Relaxed structures from a DFT study of the gas-phase addition VOCl3 + H2O → V(OH)2Cl3

They can include metastable forms and fragments. Learned potentials proposed many of the starting structures.

A free molecule (3 Cl, 2 H, 2 O and 1 V atoms, singlet), relaxed in ωB97X-D3(BJ):
8
pbc="F F F"
V -0.152 0.327 0.013
Cl 0.915 2.166 0.115
Cl 0.819 -1.759 -0.073
Cl -2.248 0.694 0.003
O 0.005 0.123 -1.709
H 0.381 -0.655 -2.144
O -0.042 -0.039 1.712
H 0.323 -0.856 2.083
